Relaxed structures from a DFT study of interstitial Cu at the threading edge (a-type) dislocation in GaN (P63mc)

They can include metastable forms and reference structures, such as a clean host or a free molecule. Learned potentials proposed many of the starting structures, and made any amorphous part.

The defect in the perfect supercell (CuGa336N336), relaxed in r2SCAN:
673
Lattice="17.5099 -19.2996 0 20.6935 19.2996 0 0 0 10.3674" pbc="T T T"
Ga 15.881 -14.654 0.009
Ga 19.143 -14.651 0.008
Ga 22.304 -14.698 0.007
Ga 11.135 -11.942 0.002
Ga 14.308 -11.92 0.012
Ga 17.51 -11.918 0.022
Ga 20.713 -11.918 0.013
Ga 23.886 -11.94 0.002
Ga 12.727 -9.176 0.002
Ga 15.916 -9.173 0.007
Ga 19.106 -9.173 0.007
Ga 22.294 -9.175 0.003
Ga 14.325 -6.423 0
Ga 17.511 -6.422 0.002
Ga 20.697 -6.423 0.001
Ga 33.411 4.601 0.007
Cu 17.524 -16.54 0.826
N 7.959 -6.434 1.947
N 27.062 -6.432 1.948
N 30.244 -6.436 1.945
N 6.369 -3.678 1.944
N 9.551 -3.674 1.947
N 12.734 -3.672 1.949
N 22.287 -3.672 1.95
N 25.47 -3.673 1.948
N 28.652 -3.676 1.946
N 31.834 -3.68 1.944
N 1.597 -0.912 1.945
N 4.781 -0.921 1.94
N 7.961 -0.918 1.946
N 11.144 -0.917 1.948
N 14.327 -0.916 1.949
N 17.511 -0.916 1.949
N 20.694 -0.916 1.948
N 23.877 -0.917 1.948
N 27.06 -0.918 1.947
N 30.242 -0.92 1.946
N 33.423 -0.923 1.94
N 36.607 -0.912 1.944
N 6.373 1.842 1.948
N 9.554 1.84 1.948
N 12.737 1.839 1.948
N 15.919 1.839 1.948
N 19.102 1.839 1.947
N 22.285 1.838 1.947
N 25.468 1.838 1.947
N 28.65 1.839 1.947
N 31.831 1.841 1.948
N 11.145 4.596 1.948
N 14.327 4.595 1.947
N 17.51 4.594 1.946
N 20.694 4.593 1.946
N 23.877 4.594 1.946
N 27.06 4.595 1.948
N 15.918 7.349 1.946
N 19.102 7.348 1.945
N 22.285 7.348 1.945
N 25.468 7.35 1.946
N 9.553 7.354 1.95
N 12.735 7.351 1.947
N 28.651 7.352 1.949
N 11.144 10.109 1.948
N 14.326 10.105 1.945
N 17.51 10.103 1.944
N 20.694 10.103 1.944
N 23.877 10.104 1.944
N 27.061 10.106 1.947
N 15.916 12.858 1.943
N 19.101 12.858 1.942
N 22.286 12.858 1.942
N 25.471 12.859 1.944
N 17.508 15.611 1.941
N 20.694 15.616 1.936
N 23.879 15.612 1.941
N 15.928 -14.673 2
N 19.092 -14.673 2
N 22.287 -14.698 1.957
N 11.14 -11.944 1.954
N 14.315 -11.927 1.963
N 17.51 -11.924 1.972
N 20.706 -11.927 1.963
N 23.881 -11.942 1.955
N 9.549 -9.189 1.95
N 12.729 -9.18 1.955
N 15.916 -9.178 1.96
N 19.105 -9.177 1.96
N 22.292 -9.179 1.955
N 25.472 -9.187 1.951
N 11.14 -6.428 1.95
N 14.325 -6.426 1.953
N 17.511 -6.425 1.954
N 20.696 -6.425 1.953
N 23.881 -6.427 1.951
N 15.918 -3.671 1.951
N 19.103 -3.671 1.951
N 3.175 1.837 1.954
N 35.029 1.836 1.954
N 7.962 4.598 1.951
N 30.243 4.596 1.951
N 33.427 4.6 1.957
N 17.511 -17.426 2.389
Ga 14.322 -15.616 2.593
Ga 20.698 -15.615 2.593
Ga 12.727 -12.858 2.598
Ga 22.294 -12.856 2.598
Ga 15.907 -12.82 2.61
Ga 19.114 -12.819 2.61
Ga 11.139 -10.103 2.592
Ga 14.319 -10.087 2.599
Ga 17.511 -10.082 2.604
Ga 20.702 -10.086 2.599
Ga 23.882 -10.102 2.592
Ga 27.063 -10.107 2.588
Ga 9.551 -7.35 2.588
Ga 28.652 -7.353 2.586
Ga 12.732 -7.341 2.592
Ga 15.917 -7.337 2.595
Ga 19.104 -7.337 2.595
Ga 22.29 -7.34 2.592
Ga 25.471 -7.348 2.589
Ga 4.782 -4.605 2.582
Ga 7.962 -4.597 2.585
Ga 11.143 -4.59 2.588
Ga 14.327 -4.587 2.59
Ga 17.511 -4.586 2.591
Ga 20.695 -4.586 2.59
Ga 23.879 -4.589 2.589
Ga 27.06 -4.594 2.586
Ga 30.241 -4.599 2.584
Ga 3.196 -1.852 2.572
Ga 35.007 -1.852 2.571
Ga 6.375 -1.842 2.584
Ga 9.555 -1.837 2.586
Ga 12.737 -1.834 2.588
Ga 15.919 -1.833 2.588
Ga 19.103 -1.833 2.588
Ga 22.286 -1.834 2.588
Ga 25.468 -1.836 2.587
Ga 28.649 -1.84 2.585
Ga 31.829 -1.844 2.583
Ga 4.788 0.915 2.575
Ga 7.967 0.919 2.586
Ga 11.147 0.92 2.587
Ga 14.329 0.921 2.587
Ga 17.511 0.921 2.587
Ga 20.694 0.921 2.587
Ga 23.876 0.92 2.586
Ga 27.057 0.919 2.586
Ga 30.237 0.917 2.585
Ga 33.416 0.914 2.575
Ga 36.59 0.905 2.649
Ga 6.375 3.679 2.591
Ga 9.556 3.678 2.588
Ga 12.737 3.677 2.587
Ga 15.919 3.676 2.586
Ga 19.102 3.676 2.586
Ga 22.285 3.676 2.586
Ga 25.467 3.675 2.586
Ga 28.648 3.676 2.587
Ga 31.829 3.677 2.591
Ga 7.965 6.437 2.591
Ga 11.145 6.433 2.587
Ga 14.327 6.432 2.586
Ga 17.51 6.431 2.585
Ga 20.693 6.43 2.584
Ga 23.876 6.431 2.585
Ga 27.059 6.432 2.587
Ga 30.24 6.435 2.59
Ga 12.734 9.188 2.586
Ga 15.917 9.186 2.584
Ga 19.101 9.184 2.583
Ga 22.285 9.185 2.583
Ga 25.469 9.186 2.585
Ga 28.652 9.19 2.588
Ga 14.323 11.941 2.584
Ga 17.508 11.939 2.582
Ga 20.693 11.938 2.581
Ga 23.879 11.94 2.582
Ga 27.063 11.943 2.585
Ga 15.912 14.694 2.581
Ga 19.1 14.693 2.579
Ga 22.287 14.693 2.579
Ga 20.694 17.452 2.564
Ga 1.615 0.905 2.651
Ga 17.509 -15.484 2.865
N 14.32 -15.612 4.546
N 20.701 -15.611 4.546
N 11.142 -10.105 4.545
N 23.879 -10.103 4.545
N 27.061 -10.108 4.541
N 9.553 -7.351 4.541
N 28.651 -7.353 4.539
N 12.734 -7.344 4.544
N 15.919 -7.342 4.547
N 19.103 -7.342 4.548
N 22.288 -7.343 4.545
N 25.469 -7.349 4.542
N 4.784 -4.607 4.534
N 7.963 -4.597 4.538
N 11.145 -4.591 4.541
N 14.327 -4.589 4.543
N 17.511 -4.588 4.544
N 20.694 -4.588 4.543
N 23.878 -4.59 4.541
N 27.059 -4.595 4.539
N 30.24 -4.599 4.537
N 3.202 -1.858 4.522
N 35.002 -1.859 4.521
N 6.374 -1.842 4.537
N 9.555 -1.838 4.539
N 12.737 -1.835 4.54
N 15.919 -1.834 4.541
N 19.102 -1.834 4.541
N 22.285 -1.835 4.54
N 25.467 -1.836 4.539
N 28.649 -1.84 4.538
N 31.83 -1.843 4.536
N 4.795 0.914 4.527
N 7.969 0.918 4.538
N 11.147 0.92 4.539
N 14.328 0.921 4.54
N 17.511 0.921 4.54
N 20.693 0.921 4.539
N 23.876 0.92 4.539
N 27.057 0.919 4.538
N 30.235 0.917 4.537
N 33.409 0.913 4.527
N 6.373 3.678 4.544
N 9.554 3.677 4.541
N 12.736 3.677 4.539
N 15.919 3.676 4.539
N 19.102 3.676 4.538
N 22.285 3.676 4.538
N 25.468 3.676 4.539
N 28.65 3.676 4.54
N 31.831 3.677 4.544
N 7.961 6.436 4.544
N 11.143 6.433 4.54
N 14.326 6.432 4.538
N 17.51 6.431 4.537
N 20.694 6.431 4.537
N 23.877 6.431 4.538
N 27.061 6.432 4.54
N 30.244 6.434 4.543
N 12.733 9.188 4.538
N 15.917 9.186 4.537
N 19.101 9.185 4.536
N 22.286 9.185 4.536
N 25.47 9.187 4.538
N 28.654 9.189 4.54
N 14.322 11.941 4.536
N 17.507 11.94 4.534
N 20.694 11.94 4.534
N 23.88 11.94 4.535
N 27.065 11.942 4.537
N 15.909 14.692 4.533
N 19.099 14.693 4.532
N 22.289 14.693 4.532
N 20.694 17.441 4.514
N 12.733 -12.859 4.551
N 22.289 -12.858 4.551
N 15.914 -12.842 4.563
N 19.107 -12.841 4.563
N 14.324 -10.094 4.551
N 17.511 -10.095 4.557
N 20.698 -10.093 4.551
N 1.624 0.897 4.629
N 36.581 0.897 4.628
N 17.51 -15.578 4.757
Ga 17.51 -17.488 5.174
Ga 15.862 -14.656 5.233
Ga 19.159 -14.656 5.232
Ga 22.304 -14.694 5.187
Ga 11.135 -11.94 5.185
Ga 14.313 -11.923 5.194
Ga 17.51 -11.925 5.202
Ga 20.708 -11.922 5.194
Ga 23.886 -11.938 5.185
Ga 9.548 -9.187 5.181
Ga 12.728 -9.177 5.186
Ga 15.916 -9.174 5.191
Ga 19.105 -9.174 5.191
Ga 22.293 -9.176 5.186
Ga 25.473 -9.185 5.182
Ga 7.96 -6.435 5.178
Ga 11.141 -6.427 5.181
Ga 14.325 -6.424 5.184
Ga 17.511 -6.422 5.185
Ga 20.696 -6.423 5.184
Ga 23.881 -6.426 5.182
Ga 27.062 -6.432 5.179
Ga 30.242 -6.437 5.176
Ga 6.373 -3.682 5.175
Ga 9.553 -3.675 5.178
Ga 12.735 -3.671 5.18
Ga 15.919 -3.67 5.182
Ga 19.103 -3.669 5.182
Ga 22.287 -3.671 5.181
Ga 25.469 -3.673 5.179
Ga 28.65 -3.678 5.177
Ga 31.831 -3.683 5.174
Ga 1.604 -0.976 5.153
Ga 36.6 -0.977 5.152
Ga 4.785 -0.926 5.171
Ga 7.966 -0.92 5.176
Ga 11.147 -0.917 5.178
Ga 14.328 -0.916 5.179
Ga 17.511 -0.915 5.18
Ga 20.694 -0.916 5.179
Ga 23.876 -0.917 5.179
Ga 27.058 -0.919 5.178
Ga 30.237 -0.922 5.176
Ga 33.419 -0.927 5.171
Ga 6.385 1.838 5.176
Ga 9.56 1.84 5.178
Ga 12.739 1.84 5.178
Ga 15.92 1.839 5.178
Ga 19.102 1.839 5.178
Ga 22.284 1.839 5.178
Ga 25.465 1.838 5.178
Ga 28.644 1.838 5.178
Ga 31.819 1.836 5.176
Ga 3.231 1.851 5.165
Ga 34.973 1.85 5.164
Ga 7.969 4.599 5.181
Ga 11.147 4.596 5.179
Ga 14.328 4.595 5.178
Ga 17.511 4.594 5.177
Ga 20.693 4.593 5.177
Ga 23.875 4.594 5.177
Ga 27.057 4.595 5.178
Ga 30.236 4.597 5.181
Ga 33.41 4.605 5.187
Ga 15.918 7.349 5.176
Ga 19.102 7.348 5.176
Ga 22.285 7.348 5.176
Ga 25.468 7.349 5.177
Ga 9.556 7.355 5.181
Ga 12.736 7.351 5.178
Ga 28.649 7.352 5.18
Ga 11.144 10.109 5.178
Ga 14.325 10.103 5.176
Ga 17.509 10.101 5.175
Ga 20.693 10.101 5.174
Ga 23.878 10.102 5.175
Ga 27.061 10.105 5.177
Ga 15.913 12.854 5.173
Ga 19.1 12.852 5.172
Ga 22.287 12.853 5.172
Ga 25.473 12.855 5.174
Ga 17.5 15.601 5.168
Ga 20.694 15.6 5.167
Ga 23.887 15.602 5.168
N 22.297 -14.695 7.142
N 11.138 -11.942 7.138
N 14.317 -11.931 7.147
N 20.704 -11.93 7.147
N 23.883 -11.94 7.138
N 9.549 -9.189 7.134
N 12.729 -9.181 7.138
N 15.917 -9.181 7.143
N 19.104 -9.181 7.144
N 22.292 -9.18 7.139
N 25.472 -9.186 7.135
N 7.96 -6.435 7.131
N 11.141 -6.429 7.134
N 14.326 -6.427 7.137
N 17.511 -6.426 7.138
N 20.696 -6.426 7.137
N 23.88 -6.427 7.134
N 27.062 -6.432 7.132
N 30.243 -6.437 7.129
N 6.371 -3.681 7.128
N 9.552 -3.675 7.131
N 12.735 -3.673 7.133
N 15.919 -3.672 7.134
N 19.103 -3.672 7.135
N 22.287 -3.672 7.133
N 25.47 -3.674 7.132
N 28.651 -3.677 7.13
N 31.833 -3.682 7.127
N 1.607 -1.001 7.094
N 36.597 -1.002 7.093
N 4.779 -0.922 7.129
N 7.964 -0.919 7.13
N 11.145 -0.917 7.131
N 14.328 -0.917 7.132
N 17.511 -0.917 7.133
N 20.694 -0.917 7.132
N 23.877 -0.917 7.131
N 27.059 -0.918 7.13
N 30.24 -0.921 7.129
N 33.425 -0.924 7.128
N 6.389 1.842 7.131
N 9.56 1.84 7.131
N 12.739 1.839 7.131
N 15.92 1.839 7.131
N 19.102 1.838 7.131
N 22.284 1.838 7.131
N 25.466 1.838 7.131
N 28.644 1.839 7.13
N 31.815 1.84 7.13
N 3.253 1.864 7.108
N 34.951 1.863 7.107
N 7.967 4.6 7.134
N 11.146 4.596 7.132
N 14.328 4.594 7.131
N 17.511 4.593 7.13
N 20.693 4.593 7.13
N 23.876 4.593 7.13
N 27.058 4.595 7.131
N 30.238 4.598 7.134
N 33.417 4.603 7.142
N 15.918 7.348 7.129
N 19.102 7.347 7.129
N 22.285 7.347 7.129
N 25.468 7.349 7.13
N 9.554 7.354 7.133
N 12.736 7.35 7.131
N 28.651 7.352 7.133
N 11.144 10.109 7.131
N 14.325 10.102 7.129
N 17.509 10.101 7.127
N 20.693 10.1 7.127
N 23.878 10.101 7.128
N 27.062 10.104 7.13
N 15.914 12.852 7.126
N 19.1 12.851 7.125
N 22.287 12.851 7.125
N 25.473 12.853 7.127
N 17.5 15.594 7.121
N 20.694 15.6 7.122
N 23.887 15.595 7.122
N 15.879 -14.673 7.167
N 19.142 -14.672 7.167
N 17.511 -11.938 7.157
N 17.51 -17.502 7.275
Ga 1.756 0.818 7.615
Ga 36.447 0.817 7.615
Ga 17.511 -15.536 7.674
Ga 14.299 -15.615 7.795
Ga 20.722 -15.614 7.795
Ga 12.725 -12.856 7.781
Ga 22.297 -12.854 7.782
Ga 15.905 -12.826 7.8
Ga 19.116 -12.825 7.8
Ga 11.139 -10.103 7.776
Ga 14.32 -10.089 7.782
Ga 17.511 -10.088 7.785
Ga 20.702 -10.088 7.782
Ga 23.883 -10.101 7.777
Ga 27.063 -10.107 7.772
Ga 9.552 -7.35 7.772
Ga 28.651 -7.354 7.77
Ga 12.732 -7.342 7.775
Ga 15.918 -7.339 7.778
Ga 19.104 -7.339 7.778
Ga 22.289 -7.341 7.776
Ga 25.471 -7.348 7.773
Ga 4.788 -4.615 7.766
Ga 7.964 -4.598 7.769
Ga 11.145 -4.591 7.772
Ga 14.327 -4.588 7.774
Ga 17.511 -4.587 7.775
Ga 20.695 -4.587 7.774
Ga 23.878 -4.59 7.772
Ga 27.059 -4.595 7.77
Ga 30.239 -4.6 7.768
Ga 3.212 -1.884 7.769
Ga 34.992 -1.885 7.769
Ga 6.379 -1.845 7.766
Ga 9.557 -1.838 7.77
Ga 12.738 -1.835 7.771
Ga 15.92 -1.833 7.772
Ga 19.102 -1.833 7.772
Ga 22.285 -1.834 7.771
Ga 25.467 -1.836 7.77
Ga 28.647 -1.841 7.769
Ga 31.825 -1.847 7.765
Ga 4.822 0.912 7.778
Ga 7.978 0.918 7.771
Ga 11.151 0.92 7.771
Ga 14.33 0.921 7.771
Ga 17.511 0.921 7.771
Ga 20.693 0.921 7.77
Ga 23.874 0.92 7.77
Ga 27.053 0.918 7.77
Ga 30.226 0.916 7.77
Ga 33.382 0.911 7.777
Ga 6.383 3.68 7.774
Ga 9.559 3.678 7.772
Ga 12.738 3.677 7.77
Ga 15.92 3.676 7.77
Ga 19.102 3.675 7.769
Ga 22.284 3.675 7.769
Ga 25.466 3.675 7.77
Ga 28.645 3.676 7.771
Ga 31.822 3.678 7.774
Ga 7.966 6.438 7.774
Ga 11.146 6.434 7.771
Ga 14.327 6.431 7.769
Ga 17.51 6.43 7.768
Ga 20.693 6.43 7.768
Ga 23.876 6.43 7.769
Ga 27.058 6.432 7.77
Ga 30.239 6.436 7.774
Ga 12.734 9.187 7.769
Ga 15.917 9.184 7.768
Ga 19.101 9.183 7.767
Ga 22.285 9.183 7.767
Ga 25.47 9.185 7.769
Ga 28.652 9.189 7.771
Ga 14.321 11.938 7.767
Ga 17.506 11.935 7.765
Ga 20.693 11.934 7.765
Ga 23.88 11.936 7.766
Ga 27.065 11.939 7.769
Ga 15.906 14.683 7.765
Ga 19.097 14.683 7.762
Ga 22.29 14.683 7.762
Ga 20.694 17.425 7.764
Ga 17.509 -17.713 9.392
N 17.512 -15.529 9.635
N 1.706 0.816 9.584
N 36.497 0.815 9.583
N 14.325 -15.623 9.747
N 20.697 -15.622 9.746
N 12.734 -12.863 9.735
N 22.288 -12.861 9.735
N 11.143 -10.106 9.729
N 14.323 -10.092 9.734
N 17.511 -10.092 9.738
N 20.699 -10.091 9.734
N 23.879 -10.104 9.729
N 27.061 -10.108 9.725
N 9.553 -7.351 9.725
N 28.651 -7.354 9.723
N 12.734 -7.343 9.728
N 15.918 -7.341 9.731
N 19.103 -7.341 9.731
N 22.288 -7.342 9.728
N 25.469 -7.349 9.726
N 4.786 -4.61 9.718
N 7.963 -4.597 9.722
N 11.144 -4.591 9.724
N 14.327 -4.589 9.726
N 17.511 -4.588 9.727
N 20.694 -4.588 9.727
N 23.878 -4.59 9.725
N 27.059 -4.595 9.723
N 30.24 -4.599 9.72
N 3.201 -1.869 9.72
N 35.002 -1.87 9.72
N 6.375 -1.842 9.719
N 9.555 -1.837 9.723
N 12.737 -1.835 9.724
N 15.919 -1.834 9.725
N 19.102 -1.834 9.725
N 22.285 -1.834 9.724
N 25.468 -1.836 9.723
N 28.649 -1.839 9.722
N 31.829 -1.843 9.718
N 4.783 0.92 9.729
N 7.965 0.919 9.723
N 11.146 0.92 9.723
N 14.328 0.921 9.723
N 17.511 0.921 9.723
N 20.694 0.921 9.723
N 23.876 0.92 9.723
N 27.058 0.919 9.723
N 30.239 0.917 9.723
N 33.42 0.918 9.728
N 6.373 3.678 9.727
N 9.554 3.677 9.725
N 12.736 3.676 9.723
N 15.919 3.676 9.723
N 19.102 3.676 9.722
N 22.285 3.676 9.722
N 25.468 3.676 9.723
N 28.65 3.676 9.724
N 31.832 3.676 9.726
N 7.961 6.436 9.727
N 11.143 6.433 9.724
N 14.326 6.432 9.722
N 17.51 6.431 9.721
N 20.694 6.431 9.721
N 23.877 6.431 9.722
N 27.061 6.432 9.723
N 30.244 6.434 9.727
N 12.733 9.187 9.722
N 15.916 9.186 9.72
N 19.101 9.185 9.72
N 22.286 9.185 9.72
N 25.47 9.186 9.721
N 28.654 9.188 9.724
N 14.321 11.94 9.72
N 17.507 11.939 9.718
N 20.694 11.938 9.718
N 23.88 11.94 9.719
N 27.066 11.941 9.721
N 15.908 14.689 9.717
N 19.099 14.692 9.714
N 22.288 14.692 9.715
N 20.694 17.451 9.718
N 15.911 -12.832 9.752
N 19.111 -12.831 9.751
Ga 9.548 -9.188 10.365
Ga 25.473 -9.186 10.365
Ga 7.96 -6.435 10.361
Ga 11.141 -6.427 10.365
Ga 23.881 -6.425 10.365
Ga 27.062 -6.432 10.363
Ga 30.242 -6.437 10.36
Ga 6.372 -3.682 10.359
Ga 9.553 -3.675 10.362
Ga 12.735 -3.671 10.364
Ga 15.919 -3.669 10.365
Ga 19.103 -3.669 10.365
Ga 22.287 -3.67 10.364
Ga 25.469 -3.673 10.363
Ga 28.65 -3.678 10.361
Ga 31.831 -3.684 10.358
Ga 1.611 -0.963 10.358
Ga 36.592 -0.964 10.358
Ga 4.786 -0.928 10.356
Ga 7.965 -0.92 10.361
Ga 11.146 -0.917 10.362
Ga 14.328 -0.916 10.363
Ga 17.511 -0.915 10.363
Ga 20.694 -0.916 10.363
Ga 23.876 -0.917 10.362
Ga 27.058 -0.919 10.361
Ga 30.238 -0.922 10.36
Ga 33.418 -0.929 10.356
Ga 3.183 1.831 10.364
Ga 6.38 1.839 10.365
Ga 9.558 1.839 10.363
Ga 12.738 1.84 10.362
Ga 15.92 1.839 10.362
Ga 19.102 1.839 10.362
Ga 22.284 1.839 10.362
Ga 25.466 1.838 10.362
Ga 28.646 1.838 10.362
Ga 31.824 1.838 10.364
Ga 35.02 1.83 10.364
Ga 7.968 4.599 10.366
Ga 11.147 4.596 10.363
Ga 14.328 4.595 10.362
Ga 17.511 4.594 10.361
Ga 20.693 4.593 10.361
Ga 23.876 4.594 10.361
Ga 27.057 4.595 10.362
Ga 30.237 4.597 10.365
Ga 15.918 7.348 10.36
Ga 19.102 7.347 10.36
Ga 22.285 7.348 10.36
Ga 25.468 7.349 10.361
Ga 9.555 7.355 10.364
Ga 12.736 7.35 10.362
Ga 28.649 7.352 10.364
Ga 11.144 10.109 10.362
Ga 14.325 10.103 10.36
Ga 17.509 10.101 10.359
Ga 20.693 10.1 10.358
Ga 23.877 10.102 10.359
Ga 27.061 10.104 10.362
Ga 15.913 12.852 10.358
Ga 19.1 12.852 10.356
Ga 22.286 12.852 10.356
Ga 25.474 12.853 10.359
Ga 17.499 15.594 10.357
Ga 20.694 15.6 10.352
Ga 23.887 15.595 10.358
